Relaxed structures from a DFT study of the aqueous cleavage of the Si-Si bond of Si(SiH3)2(OH)-SiH3 (a cluster model of silicon) by water; 1 further explicit water

They can include metastable forms and fragments. Learned potentials proposed many of the starting structures.

The reactants' complex (14 H, 3 O and 4 Si atoms, singlet), relaxed in B3LYP-D4 in a continuum of water:
21
pbc="F F F"
O -0.96 0.68 1.385
Si -0.35 0.953 -0.142
Si -0.764 3.203 -0.679
Si -1.392 -0.411 -1.757
Si 1.97 0.551 -0.235
O 0.509 -3.339 0.731
O 0.106 -1.422 2.656
H -0.588 -0.103 1.879
H -0.059 4.119 0.259
H -2.219 3.507 -0.622
H -0.28 3.475 -2.059
H -1.107 -1.852 -1.509
H -2.869 -0.231 -1.75
H -0.884 -0.068 -3.113
H 2.488 0.956 -1.57
H 2.691 1.332 0.806
H 2.283 -0.889 -0.033
H -0.011 -4.143 0.888
H 0.183 -3.001 -0.119
H 0.983 -1.191 2.999
H 0.27 -2.126 1.982

The products' complex (14 H, 3 O and 4 Si atoms, singlet), relaxed in B3LYP-D4 in a continuum of water:
21
pbc="F F F"
O 0.015 0.275 1.334
Si -0.342 -1.174 0.627
Si 1.235 -1.735 -1.03
Si -2.563 -0.991 -0.136
Si -0.492 2.758 -0.839
O -0.211 -2.439 1.707
O 2.61 1.015 1.272
H 0.966 0.558 1.353
H 0.801 -2.96 -1.756
H 2.562 -2.008 -0.413
H 1.392 -0.638 -2.019
H -3.093 -2.33 -0.512
H -3.44 -0.422 0.924
H -2.641 -0.11 -1.331
H -0.723 3.869 -1.799
H -0.164 1.53 -1.597
H 0.636 3.123 0.051
H -0.846 -2.498 2.439
H -1.724 2.551 -0.042
H 3.202 0.252 1.372
H 2.822 1.375 0.395
